Relaxed structures: Zr3Ni4Ge4

In Zr3Ni4Ge4, a fraction x of the Zr atoms was replaced by Ti. Every composition used one cell of 11 atoms with 3 of these sites, and the atoms and the lattice relaxed.

Zr2TiNi4Ge4 (Immm), relaxed in PBEsol (VASP):
{"group": "Immm", "cell": {"a": 3.888, "b": 6.369, "c": 12.767}, "sites": [["Ge", "4h", 0, 0.2092, 0.5], ["Ge", "4i", 0, 0, 0.2087], ["Ni", "8l", 0, 0.2994, 0.3218], ["Ti", "2a", 0, 0, 0], ["Zr", "4j", 0, 0.5, 0.1271]]}

ZrTi2Ni4Ge4 (Imm2), relaxed in PBEsol (VASP):
{"group": "Imm2", "cell": {"a": 3.829, "b": 6.384, "c": 12.563}, "sites": [["Ge", "2a", 0, 0, 0.2132], ["Ge", "2a", 0, 0, 0.7915], ["Ge", "4d", 0, 0.2045, 0.4976], ["Ni", "4d", 0, 0.2978, 0.3218], ["Ni", "4d", 0, 0.3008, 0.6789], ["Ti", "2a", 0, 0, 0.0005], ["Ti", "2b", 0, 0.5, 0.8731], ["Zr", "2b", 0, 0.5, 0.125]]}

Ti3Ni4Ge4 (Immm), relaxed in PBEsol (VASP):
{"group": "Immm", "cell": {"a": 3.761, "b": 6.403, "c": 12.351}, "sites": [["Ge", "4h", 0, 0.1995, 0.5], ["Ge", "4i", 0, 0, 0.2138], ["Ni", "8l", 0, 0.2993, 0.3217], ["Ti", "2a", 0, 0, 0], ["Ti", "4j", 0, 0.5, 0.1245]]}
